Relaxed structures: Nb(110) on ZrO2(210) (polar orthorhombic hafnia structure)

The metal film is strained to fit the substrate, and the learned potential PET-MAD placed it. DFT then relaxed the substrate's upper half and the film's two nearest planes, with the rest of the film rigid.

The substrate's slab alone (64 O and 32 Zr atoms), relaxed in r2SCAN+rVV10:
96
Lattice="0 -10.1686 0 11.4129 -5.0843 0 0 0 28.7221" pbc="T T F"
O 10.273 -14.348 5.537
O 10.273 -9.264 5.537
O 4.438 -8.983 5.5
O 4.438 -3.899 5.5
Zr 5.986 -10.02 6.143
Zr 5.986 -4.936 6.143
O 7.579 -8.811 6.306
Zr 0.223 -8.08 6.309
O 7.579 -3.727 6.306
Zr 0.223 -2.996 6.309
O 7.705 -11.305 6.546
O 1.831 -9.231 6.485
O 7.705 -6.221 6.546
O 1.831 -4.147 6.485
O 1.883 -6.706 6.623
O 1.883 -1.622 6.623
O 5.22 -11.755 6.891
Zr 3.53 -7.872 6.917
O 5.22 -6.67 6.891
Zr 3.53 -2.788 6.917
Zr 9.207 -10.059 7.046
Zr 9.207 -4.975 7.046
O 10.495 -11.778 7.254
O 10.495 -6.694 7.254
O 11.137 -14.255 8.043
Zr 7.072 -12.623 7.973
O 5.668 -9.215 7.963
O 11.137 -9.17 8.043
Zr 7.072 -7.538 7.973
O 5.668 -4.131 7.963
Zr 1.585 -10.334 8.22
Zr 1.585 -5.25 8.22
O 3.166 -8.957 8.626
O 3.166 -3.873 8.626
O 8.581 -13.968 8.72
O 8.581 -8.883 8.72
O 3.269 -11.482 8.846
O 3.269 -6.398 8.846
O 8.648 -11.444 9.026
O 8.648 -6.36 9.026
Zr 10.329 -12.704 9.271
Zr 10.329 -7.62 9.271
O 0.803 -6.888 9.332
O 0.803 -1.804 9.332
O 5.906 -12 9.575
Zr 4.773 -10.162 9.559
O 5.906 -6.916 9.575
Zr 4.773 -5.077 9.559
O 1.315 -9.414 10.287
Zr 2.507 -7.689 10.34
O 1.315 -4.33 10.287
Zr 2.507 -2.604 10.34
Zr 8.429 -10.09 10.595
O 6.511 -9.416 10.562
Zr 8.429 -5.006 10.595
O 6.511 -4.331 10.562
O 10.08 -13.939 10.899
O 10.08 -8.855 10.899
O 4.034 -8.963 11.067
O 4.034 -3.879 11.067
O 10.137 -11.38 11.183
O 10.137 -6.295 11.183
O 4.136 -11.521 11.284
O 4.136 -6.437 11.284
Zr 5.737 -7.774 11.679
Zr 5.737 -2.69 11.679
O 7.588 -11.665 11.843
O 7.588 -6.58 11.843
O 1.634 -6.653 11.924
O 1.634 -1.569 11.924
Zr 0.231 -10.062 11.955
Zr 0.231 -4.978 11.955
O 8.211 -9.174 12.627
O 8.211 -4.09 12.627
Zr 9.503 -12.56 12.857
Zr 9.503 -7.475 12.857
Zr 3.785 -10.411 12.971
O 2.081 -9.193 12.969
Zr 3.785 -5.327 12.971
O 2.081 -4.109 12.969
O 5.418 -9.227 13.276
O 5.418 -4.143 13.276
O 11.006 -13.818 13.368
O 5.485 -11.752 13.414
O 11.006 -8.733 13.368
O 5.485 -6.667 13.414
O 11.149 -11.326 13.601
Zr 7.084 -10.582 13.564
O 11.149 -6.241 13.601
Zr 7.084 -5.498 13.564
Zr 1.323 -7.461 13.743
Zr 1.323 -2.377 13.743
O 8.453 -11.751 14.357
O 8.453 -6.667 14.357
O 2.863 -6.419 14.394
O 2.863 -1.335 14.394

The strained film alone (60 Nb atoms), relaxed in r2SCAN+rVV10:
60
Lattice="0 -10.1686 0 11.4129 -5.0843 0 0 0 28.7221" pbc="T T F"
Nb 9.513 -13.971 16.683
Nb 7.231 -12.277 16.683
Nb 4.948 -10.582 16.683
Nb 9.513 -10.582 16.683
Nb 2.666 -8.887 16.683
Nb 7.231 -8.887 16.683
Nb 0.383 -7.192 16.683
Nb 4.948 -7.192 16.683
Nb 9.513 -7.192 16.683
Nb 2.666 -5.498 16.683
Nb 7.231 -5.498 16.683
Nb 0.383 -3.803 16.683
Nb 4.948 -3.803 16.683
Nb 2.666 -2.108 16.683
Nb 0.383 -0.413 16.683
Nb 4.947 -12.278 18.906
Nb 9.512 -12.278 18.906
Nb 2.664 -10.583 18.906
Nb 7.23 -10.583 18.906
Nb 0.382 -8.889 18.906
Nb 4.947 -8.889 18.906
Nb 9.512 -8.889 18.906
Nb 2.664 -7.194 18.906
Nb 7.23 -7.194 18.906
Nb 0.382 -5.499 18.906
Nb 4.947 -5.499 18.906
Nb 9.512 -5.499 18.906
Nb 2.664 -3.804 18.906
Nb 7.23 -3.804 18.906
Nb 0.382 -2.109 18.906
Nb 9.514 -13.974 21.241
Nb 7.231 -12.279 21.241
Nb 4.948 -10.584 21.241
Nb 9.514 -10.584 21.241
Nb 2.666 -8.889 21.241
Nb 7.231 -8.889 21.241
Nb 0.383 -7.195 21.241
Nb 4.948 -7.195 21.241
Nb 9.514 -7.195 21.241
Nb 2.666 -5.5 21.241
Nb 7.231 -5.5 21.241
Nb 0.383 -3.805 21.241
Nb 4.948 -3.805 21.241
Nb 2.666 -2.11 21.241
Nb 0.383 -0.416 21.241
Nb 4.948 -12.279 23.572
Nb 9.514 -12.279 23.572
Nb 2.666 -10.584 23.572
Nb 7.231 -10.584 23.572
Nb 0.383 -8.889 23.572
Nb 4.948 -8.889 23.572
Nb 9.514 -8.889 23.572
Nb 2.666 -7.195 23.572
Nb 7.231 -7.195 23.572
Nb 0.383 -5.5 23.572
Nb 4.948 -5.5 23.572
Nb 9.514 -5.5 23.572
Nb 2.666 -3.805 23.572
Nb 7.231 -3.805 23.572
Nb 0.383 -2.11 23.572
